Relaxed point defects in CdGaSbTe (Pmn21)

Each is one defect in a periodic cell, named by the atoms that it adds and removes. Nearby atoms may have rearranged, and its site needn't be the most stable one. Unless it was free, the lattice is the bulk crystal's, which may come from another functional.

Ga in place of one Cd atom (Cd23Ga25Sb24Te24, charge +1), relaxed in r2SCAN+rVV10:
96
Lattice="0 8.9776 -12.6835 0 -8.9776 -12.6835 -13.1947 8.9776 0" pbc="T T T"
Sb -6.597 5.534 -23.846
Te -2.096 1.217 -23.63
Ga -6.591 3.512 -22.162
Ga -2.178 3.526 -22.181
Cd -11.023 7.701 -22.139
Sb -4.379 3.44 -20.691
Sb -8.799 3.459 -20.687
Te -8.829 7.793 -20.358
Te -0.001 -1.183 -20.343
Ga -0.001 -3.496 -18.99
Ga -8.812 5.478 -18.995
Ga -4.383 5.481 -19.001
Cd -4.394 1.286 -18.941
Cd -0.003 1.292 -18.937
Cd -8.802 10.264 -18.941
Sb -2.185 -3.457 -17.483
Sb -11.01 5.519 -17.483
Sb -6.597 5.532 -17.529
Sb -2.192 5.543 -17.495
Te -6.598 1.207 -17.178
Te -2.196 1.208 -17.163
Te -11.003 10.186 -17.166
Te -6.598 10.184 -17.177
Cd -6.6 -1.282 -15.795
Cd -2.205 -1.274 -15.77
Ga -10.98 3.472 -15.807
Ga -6.592 3.516 -15.835
Ga -2.201 3.514 -15.818
Cd -10.989 7.704 -15.773
Cd -6.595 7.696 -15.794
Cd -2.203 7.721 -15.772
Ga -10.996 12.491 -15.818
Sb -0.001 -5.573 -14.273
Sb -8.782 3.471 -14.337
Sb -4.403 3.458 -14.34
Sb -0.001 3.51 -14.336
Sb -8.794 12.435 -14.341
Te -8.796 -1.202 -14.011
Te -4.411 -1.186 -14.008
Te 0.001 -1.208 -14.003
Te -8.786 7.791 -14.009
Te -4.399 7.778 -14.009
Te -0.001 7.92 -13.933
Ga -4.407 -3.485 -12.655
Ga -8.788 5.494 -12.653
Ga -4.409 5.477 -12.655
Ga -8.788 14.453 -12.655
Ga -0.002 -7.677 -12.603
Ga -0.001 -3.488 -12.602
Cd -8.793 1.284 -12.648
Cd -4.429 1.294 -12.605
Cd -0.001 1.311 -12.615
Ga -0.002 5.514 -12.611
Cd -8.768 10.27 -12.606
Cd -4.406 10.264 -12.646
Sb -2.212 -3.422 -11.162
Sb -6.598 5.534 -11.161
Sb -2.214 5.535 -11.168
Sb -10.984 5.554 -11.161
Sb -10.983 14.513 -11.169
Te -11.101 1.217 -10.948
Te -2.211 1.211 -10.852
Te -10.985 10.189 -10.852
Te -6.64 1.202 -10.829
Te -6.558 10.181 -10.827
Ga -11.021 3.525 -9.497
Ga -6.606 3.51 -9.479
Ga -2.201 3.508 -9.488
Cd -2.173 7.701 -9.456
Ga -10.997 12.485 -9.487
Cd -6.609 -1.28 -9.431
Cd -2.203 -1.254 -9.43
Cd -10.99 7.723 -9.431
Cd -6.586 7.698 -9.43
Sb -0.002 -5.52 -7.991
Sb -8.818 3.439 -8.008
Sb -4.398 3.458 -8.003
Sb -0.002 3.47 -8.005
Te -4.405 -1.191 -7.667
Te 0.001 -1.192 -7.665
Te -8.79 7.787 -7.665
Te -4.366 7.793 -7.675
Ga -0.001 -3.491 -6.304
Cd -4.407 1.292 -6.273
Cd -0.001 1.298 -6.283
Ga -8.815 5.48 -6.318
Ga -4.384 5.478 -6.311
Cd -8.79 10.272 -6.272
Sb -11.005 5.542 -4.811
Sb -6.601 5.531 -4.846
Te -2.197 1.2 -4.504
Te -10.999 10.178 -4.503
Ga -6.605 3.515 -3.152
Ga -2.216 3.472 -3.124
Cd -10.994 7.721 -3.088
Sb -4.414 3.47 -1.656

Sb in place of one Ga atom (Cd24Ga23Sb25Te24, charge +2), relaxed in r2SCAN+rVV10:
96
Lattice="0 8.9776 -12.6835 0 -8.9776 -12.6835 -13.1947 8.9776 0" pbc="T T T"
Sb -6.617 5.538 -23.834
Te -2.216 1.183 -23.518
Ga -6.61 3.502 -22.166
Ga -2.195 3.421 -22.109
Cd -10.994 7.675 -22.106
Sb -8.798 3.462 -20.673
Sb -4.418 3.46 -20.672
Te 0.001 -1.191 -20.346
Te -8.799 7.792 -20.34
Ga -0.001 -3.495 -19.007
Ga -8.782 5.488 -19
Ga -4.4 5.486 -18.991
Cd -4.4 1.283 -18.945
Cd 0 1.274 -18.947
Cd -8.793 10.263 -18.943
Sb -2.199 -3.435 -17.525
Sb -10.996 5.54 -17.528
Sb -6.596 5.538 -17.508
Sb -2.204 5.535 -17.512
Te -6.595 1.202 -17.176
Te -2.196 1.217 -17.177
Te -10.999 10.196 -17.178
Te -6.599 10.18 -17.175
Ga -10.918 3.518 -15.868
Cd -6.608 -1.275 -15.784
Cd -2.275 -1.268 -15.823
Ga -6.576 3.507 -15.841
Ga -2.207 3.517 -15.824
Cd -10.919 7.709 -15.827
Cd -6.584 7.702 -15.783
Cd -2.211 7.693 -15.778
Ga -10.987 12.495 -15.823
Sb 0 -5.674 -14.437
Sb -0.001 3.478 -14.359
Sb -8.769 3.432 -14.341
Sb -4.397 3.467 -14.34
Sb -8.797 12.443 -14.34
Te 0.001 -1.078 -14.058
Te -8.793 -1.194 -14.003
Te -4.405 -1.177 -13.998
Te -8.791 7.801 -14.001
Te -4.399 7.787 -14.003
Te -13.193 16.747 -14.021
Ga -4.482 -3.495 -12.713
Ga -8.71 5.483 -12.716
Ga -4.388 5.486 -12.656
Ga -8.806 14.462 -12.656
Sb 0 -3.498 -12.621
Cd -8.773 1.271 -12.603
Cd -4.411 1.312 -12.608
Ga 0.001 5.477 -12.637
Cd -8.786 10.289 -12.607
Cd -4.421 10.251 -12.602
Cd -13.192 1.212 -12.547
Cd 0.001 1.395 -12.539
Sb -6.577 5.539 -11.15
Sb -2.199 5.528 -11.167
Sb -10.995 14.508 -11.167
Sb -2.369 -3.451 -11.046
Sb -10.823 5.526 -11.049
Te -10.975 1.181 -10.832
Te -6.591 1.205 -10.826
Te -2.216 1.22 -10.835
Te -10.979 10.198 -10.831
Te -6.604 10.183 -10.827
Ga -6.585 3.503 -9.483
Ga -2.203 3.521 -9.471
Ga -10.992 12.5 -9.47
Cd -6.611 -1.266 -9.43
Cd -2.194 -1.193 -9.38
Ga -10.997 3.422 -9.426
Cd -6.584 7.713 -9.429
Cd -2.197 7.676 -9.424
Cd -10.999 7.782 -9.38
Sb -13.193 3.458 -7.971
Sb -8.775 3.461 -7.986
Sb -4.397 3.463 -7.99
Sb 0 3.463 -8.002
Te -4.413 -1.189 -7.657
Te -8.783 7.79 -7.655
Te -4.393 7.791 -7.66
Te 0 -1.187 -7.643
Ga 0 -3.49 -6.291
Cd -4.406 1.299 -6.263
Cd -0.001 1.311 -6.266
Ga -8.794 5.487 -6.306
Ga -4.411 5.489 -6.316
Cd -8.789 10.277 -6.261
Sb -10.991 5.535 -4.828
Sb -6.597 5.538 -4.824
Te -2.195 1.198 -4.488
Te -10.999 10.176 -4.489
Ga -6.618 3.508 -3.157
Ga -2.276 3.519 -3.184
Cd -10.981 7.693 -3.094
Sb -4.425 3.434 -1.657

Te in place of one Sb atom (Cd24Ga24Sb23Te25, charge +1), relaxed in r2SCAN+rVV10:
96
Lattice="0 8.9776 -12.6835 0 -8.9776 -12.6835 -13.1947 8.9776 0" pbc="T T T"
Sb -6.602 5.525 -23.866
Te -2.184 1.177 -23.517
Ga -6.61 3.497 -22.192
Ga -2.303 3.498 -22.24
Cd -10.982 7.666 -22.129
Sb -8.797 3.444 -20.694
Sb -4.423 3.438 -20.668
Te 0 -1.202 -20.379
Te -8.792 7.77 -20.361
Ga 0 -3.509 -18.999
Cd -4.419 1.259 -18.958
Ga -8.801 5.467 -19.008
Ga -4.426 5.486 -19.014
Cd -8.78 10.236 -18.956
Cd -0.004 1.213 -18.919
Sb -2.2 -3.46 -17.522
Sb -10.996 5.517 -17.521
Sb -6.609 5.522 -17.514
Sb -2.231 5.503 -17.522
Te -6.605 1.192 -17.182
Te -2.211 1.202 -17.199
Te -10.99 10.18 -17.201
Te -6.59 10.168 -17.183
Cd -6.6 -1.287 -15.785
Cd -2.196 -1.295 -15.792
Ga -10.993 3.493 -15.837
Ga -6.601 3.496 -15.833
Ga -2.201 3.492 -15.821
Cd -10.996 7.683 -15.792
Cd -6.594 7.69 -15.784
Cd -2.197 7.687 -15.795
Ga -10.996 12.468 -15.82
Sb 0 -5.539 -14.364
Sb -8.792 12.425 -14.351
Sb -8.799 3.441 -14.349
Sb -4.403 3.446 -14.349
Sb -0.001 3.45 -14.349
Te -8.806 -1.199 -14.017
Te -4.392 -1.206 -14.015
Te 0.001 -1.199 -14.017
Te -8.802 7.772 -14.013
Te -4.387 7.778 -14.017
Te 0.001 7.772 -14.026
Ga -4.405 -3.513 -12.666
Ga 0.001 -3.515 -12.688
Ga -8.788 5.464 -12.666
Ga -4.392 5.472 -12.668
Ga 0.001 5.472 -12.666
Ga -8.801 14.449 -12.668
Cd -0.003 -7.7 -12.638
Cd -8.801 1.28 -12.613
Cd -4.4 1.279 -12.62
Cd -0.001 1.283 -12.622
Cd -8.797 10.258 -12.622
Cd -4.397 10.258 -12.614
Sb -2.185 -3.427 -11.186
Sb -6.591 5.525 -11.183
Sb -2.196 5.515 -11.185
Sb -11.009 5.55 -11.186
Sb -10.996 14.493 -11.185
Te -2.198 1.201 -10.85
Te -10.997 10.178 -10.851
Te -11.016 1.176 -10.833
Te -6.6 1.19 -10.847
Te -6.598 10.168 -10.848
Ga -10.893 3.496 -9.557
Cd -6.6 -1.288 -9.452
Ga -6.587 3.497 -9.507
Ga -2.199 3.5 -9.492
Cd -6.592 7.689 -9.453
Ga -10.997 12.477 -9.492
Cd -2.219 -1.27 -9.449
Cd -10.976 7.707 -9.449
Cd -2.213 7.666 -9.445
Te -0.001 -5.501 -8.019
Sb -8.775 3.438 -7.983
Sb -4.399 3.445 -8.01
Sb -0.001 3.448 -8.01
Te -4.406 -1.193 -7.677
Te 0 -1.207 -7.697
Te -8.787 7.787 -7.68
Te -4.402 7.77 -7.676
Cd -4.396 1.283 -6.276
Cd -0.001 1.283 -6.272
Ga -8.769 5.488 -6.332
Ga -4.394 5.467 -6.324
Cd -8.8 10.261 -6.276
Ga 0.001 -3.427 -6.245
Sb -10.963 5.5 -4.838
Sb -6.587 5.521 -4.831
Te -2.2 1.187 -4.504
Te -10.996 10.165 -4.504
Ga -2.203 3.494 -3.153
Ga -6.594 3.494 -3.15
Cd -10.996 7.686 -3.112
Sb -4.396 3.441 -1.665

One interstitial Cd atom (Cd25Ga24Sb24Te24, charge +2), relaxed in r2SCAN+rVV10:
97
Lattice="0 8.9776 -12.6835 0 -8.9776 -12.6835 -13.1947 8.9776 0" pbc="T T T"
Sb -6.6 5.5 -23.852
Te -2.201 1.194 -23.508
Ga -6.614 3.484 -22.165
Ga -2.201 3.495 -22.167
Cd -10.988 7.711 -22.093
Sb -4.408 3.407 -20.704
Sb -8.794 3.461 -20.664
Te -13.189 7.798 -20.334
Te -8.8 7.806 -20.299
Ga -4.464 5.393 -19.005
Ga -13.176 5.506 -18.982
Ga -8.799 5.479 -18.987
Cd -4.412 1.283 -18.926
Cd -13.184 10.262 -18.928
Cd -8.802 10.296 -18.921
Sb -2.198 -3.384 -17.527
Sb -2.201 5.373 -17.51
Sb -10.989 5.545 -17.499
Sb -6.615 5.526 -17.485
Te -6.598 1.193 -17.158
Te -2.199 1.225 -17.161
Te -10.998 10.174 -17.159
Te -6.618 10.178 -17.132
Cd -6.602 -1.282 -15.765
Cd -2.198 -1.249 -15.755
Ga -10.985 3.53 -15.818
Ga -6.609 3.49 -15.824
Cd -10.992 7.7 -15.763
Cd -6.617 7.686 -15.751
Ga -10.98 12.469 -15.823
Ga -2.198 -5.257 -15.713
Cd -2.2 7.616 -15.683
Ga -2.197 3.408 -15.65
Sb -13.171 3.47 -14.317
Sb -8.794 3.465 -14.331
Sb -4.442 3.458 -14.289
Sb -13.147 12.434 -14.289
Sb -8.795 12.443 -14.331
Te -8.783 -1.19 -13.986
Te -4.4 -1.187 -13.997
Te 0.001 -1.189 -13.995
Te -8.809 7.787 -13.986
Te -4.418 7.777 -13.988
Te -13.176 16.753 -13.989
Cd -0.006 -7.679 -12.595
Ga -4.4 -3.473 -12.642
Cd -8.802 1.299 -12.612
Cd -4.391 1.268 -12.595
Cd -0.01 1.267 -12.595
Ga -13.193 5.501 -12.643
Ga -8.787 5.482 -12.648
Ga -4.407 5.481 -12.609
Cd -8.792 10.276 -12.614
Cd -4.394 10.28 -12.598
Ga -13.186 14.457 -12.611
Ga -8.804 14.46 -12.648
Sb -2.198 -3.467 -11.169
Sb -10.992 5.499 -11.17
Sb -6.608 5.548 -11.139
Sb -2.198 5.535 -11.147
Sb -10.984 14.527 -11.142
Te -10.989 1.193 -10.837
Te -6.599 1.249 -10.837
Te -2.2 1.224 -10.821
Te -10.995 10.231 -10.841
Te -6.605 10.171 -10.841
Cd -6.818 -1.246 -9.582
Cd -10.768 7.734 -9.59
Cd -2.192 -1.27 -9.516
Ga -10.981 3.485 -9.481
Ga -6.609 3.532 -9.455
Ga -2.198 3.522 -9.465
Ga -10.984 12.513 -9.457
Cd -6.598 7.713 -9.409
Cd -2.196 7.694 -9.408
Sb -13.187 3.411 -8.021
Sb -8.801 3.46 -7.981
Sb -4.396 3.496 -7.996
Sb 0 3.498 -7.996
Te -4.49 -1.197 -7.708
Te -13.092 7.782 -7.708
Te -8.792 7.806 -7.62
Te -4.398 7.797 -7.648
Ga -13.129 5.394 -6.32
Ga -8.796 5.48 -6.305
Ga -4.415 5.503 -6.298
Cd -4.486 1.393 -6.231
Cd -8.794 10.295 -6.239
Cd -13.108 10.374 -6.228
Cd -2.193 -1.01 -6.06
Sb -10.979 5.529 -4.8
Sb -6.604 5.543 -4.819
Te -2.2 1.287 -4.399
Te -10.975 10.178 -4.446
Ga -6.606 3.53 -3.136
Cd -10.976 7.687 -3.064
Sb -4.421 3.476 -1.633

One Cd vacancy (Cd23Ga24Sb24Te24, charge -2), relaxed in r2SCAN+rVV10:
95
Lattice="0 8.9776 -12.6835 0 -8.9776 -12.6835 -13.1947 8.9776 0" pbc="T T T"
Sb -6.591 5.532 -23.863
Te -1.941 1.247 -23.704
Ga -2.194 3.402 -22.227
Ga -6.588 3.511 -22.165
Cd -10.989 7.861 -22.227
Sb -8.804 3.464 -20.696
Sb -4.376 3.452 -20.691
Te 0 -1.177 -20.399
Te -8.823 7.785 -20.369
Ga 0 -3.459 -19.018
Cd -4.401 1.285 -18.959
Cd -0.001 1.287 -18.974
Ga -8.819 5.485 -18.996
Ga -4.382 5.476 -18.994
Cd -8.794 10.264 -18.961
Sb -2.182 -3.466 -17.5
Sb -11.013 5.512 -17.5
Sb -6.602 5.529 -17.522
Sb -2.188 5.565 -17.489
Te -6.602 1.205 -17.182
Te -2.198 1.206 -17.178
Te -10.997 10.184 -17.18
Te -6.595 10.184 -17.182
Cd -6.613 -1.284 -15.776
Cd -2.188 -1.284 -15.787
Ga -11.123 3.511 -15.76
Ga -6.624 3.514 -15.813
Ga -2.194 3.518 -15.825
Cd -11.005 7.694 -15.788
Cd -6.581 7.694 -15.778
Ga -11.002 12.495 -15.825
Cd -2.057 7.711 -15.693
Sb -8.835 3.439 -14.355
Sb -4.404 3.47 -14.341
Sb -0.001 3.485 -14.325
Sb -8.791 12.449 -14.341
Sb 0 -5.867 -14.157
Te -8.813 -1.175 -14.015
Te -4.397 -1.2 -14.01
Te 0.001 -1.242 -13.998
Te -8.795 7.778 -14.012
Te -4.381 7.802 -14.018
Te 0.001 8.012 -13.824
Ga 0.001 -3.644 -12.738
Ga -4.377 -3.525 -12.657
Ga -8.817 5.454 -12.657
Ga -4.385 5.502 -12.653
Ga -8.809 14.48 -12.651
Ga -13.193 14.582 -12.74
Cd -4.423 1.292 -12.617
Cd -0.001 1.275 -12.637
Cd -8.771 10.269 -12.618
Cd -8.927 1.304 -12.546
Cd -4.269 10.279 -12.548
Sb -2.173 -3.487 -11.179
Sb -11.02 5.492 -11.178
Sb -6.602 5.531 -11.178
Sb -2.177 5.577 -11.18
Sb -11.015 14.558 -11.177
Te -11.256 1.251 -11.019
Te -6.634 1.208 -10.849
Te -2.205 1.208 -10.848
Te -10.989 10.187 -10.85
Te -6.559 10.187 -10.849
Cd -2.191 -1.306 -9.475
Ga -11.001 3.405 -9.542
Ga -6.606 3.511 -9.481
Ga -2.192 3.539 -9.512
Cd -11 7.675 -9.475
Cd -2.202 7.857 -9.545
Ga -11.003 12.518 -9.512
Cd -6.606 -1.277 -9.445
Cd -6.585 7.701 -9.446
Sb 0 -5.524 -8.019
Sb -8.818 3.454 -8.008
Sb -4.39 3.463 -8.011
Sb 0 3.468 -8.004
Te -4.392 -1.195 -7.682
Te -13.193 7.787 -7.677
Te -8.8 7.784 -7.683
Te -4.368 7.785 -7.686
Ga 0.001 -3.512 -6.318
Cd -4.378 1.292 -6.272
Cd -0.002 1.294 -6.267
Ga -8.813 5.477 -6.31
Ga -4.377 5.485 -6.313
Cd -8.818 10.271 -6.272
Sb -6.594 5.53 -4.838
Sb -11.006 5.566 -4.803
Te -2.199 1.201 -4.489
Te -10.997 10.18 -4.49
Ga -6.571 3.515 -3.129
Ga -2.072 3.51 -3.077
Cd -11.135 7.713 -3.008
Sb -4.359 3.438 -1.672

Sb in place of one Te atom (Cd24Ga24Sb25Te23, charge -1), relaxed in r2SCAN+rVV10:
96
Lattice="0 8.9776 -12.6835 0 -8.9776 -12.6835 -13.1947 8.9776 0" pbc="T T T"
Sb -6.595 5.522 -23.855
Te -2.198 1.199 -23.519
Ga -6.592 3.503 -22.161
Ga -2.175 3.516 -22.171
Cd -10.993 7.691 -22.125
Sb -8.802 3.439 -20.687
Sb -4.383 3.459 -20.686
Te -13.189 7.786 -20.351
Te -8.8 7.778 -20.347
Cd -4.397 1.286 -18.956
Ga -13.193 5.472 -19.01
Ga -8.795 5.465 -19
Ga -4.382 5.483 -18.991
Cd -13.193 10.266 -18.957
Cd -8.797 10.266 -18.955
Sb -2.195 -3.462 -17.515
Sb -10.997 5.514 -17.515
Sb -6.594 5.52 -17.518
Sb -2.176 5.502 -17.52
Te -6.599 1.192 -17.182
Te -2.198 1.19 -17.174
Te -10.993 10.169 -17.173
Te -6.595 10.171 -17.182
Cd -6.596 -1.29 -15.782
Cd -2.197 -1.295 -15.784
Ga -10.988 3.494 -15.821
Ga -6.595 3.499 -15.83
Ga -2.203 3.502 -15.825
Cd -10.994 7.682 -15.785
Cd -6.594 7.687 -15.783
Cd -2.198 7.681 -15.801
Ga -10.987 12.484 -15.829
Sb -8.786 3.442 -14.346
Sb -4.402 3.442 -14.341
Sb -13.192 3.452 -14.343
Sb -13.19 12.414 -14.343
Sb -8.79 12.423 -14.341
Te -8.796 -1.199 -14.008
Te -4.397 -1.201 -14.009
Te -13.193 7.769 -14.004
Te -8.792 7.774 -14.01
Te -4.393 7.778 -14.008
Te -13.191 16.755 -14.013
Ga -4.396 -3.516 -12.661
Ga -8.795 5.461 -12.661
Ga -4.397 5.468 -12.657
Ga -13.193 14.444 -12.659
Ga -8.793 14.447 -12.655
Cd -13.191 1.285 -12.61
Cd -8.798 1.282 -12.609
Cd -4.403 1.283 -12.611
Ga -13.193 5.462 -12.637
Cd -13.192 10.257 -12.595
Cd -8.793 10.261 -12.613
Cd -4.397 10.262 -12.612
Sb -2.216 -3.434 -11.173
Sb -10.975 5.546 -11.173
Sb -6.595 5.519 -11.172
Sb -2.198 5.518 -11.169
Sb -10.994 14.496 -11.169
Te -10.993 1.2 -10.828
Te -6.602 1.194 -10.831
Te -2.221 1.184 -10.848
Te -10.969 10.164 -10.845
Te -6.594 10.174 -10.834
Ga -11.016 3.52 -9.486
Ga -6.601 3.501 -9.476
Ga -2.182 3.486 -9.487
Ga -11.01 12.466 -9.486
Cd -6.598 -1.291 -9.437
Cd -2.121 -1.293 -9.384
Cd -11.07 7.686 -9.386
Cd -6.588 7.687 -9.443
Cd -2.191 7.691 -9.442
Sb 0.001 -5.517 -7.97
Sb -4.39 3.441 -8.003
Sb 0.001 3.433 -7.973
Sb -8.81 3.459 -8.002
Te -4.422 -1.204 -7.681
Sb -13.189 7.804 -7.683
Te -8.772 7.772 -7.685
Te -4.388 7.776 -7.666
Ga 0 -3.405 -6.374
Cd -4.385 1.267 -6.27
Ga -8.808 5.486 -6.31
Ga -4.398 5.466 -6.315
Cd -13.192 10.17 -6.302
Cd -8.807 10.24 -6.274
Sb -11.014 5.508 -4.841
Sb -6.599 5.523 -4.834
Te -2.193 1.208 -4.482
Te -10.996 10.182 -4.484
Ga -6.599 3.501 -3.147
Ga -2.203 3.497 -3.136
Cd -10.99 7.681 -3.118
Sb -4.407 3.443 -1.664
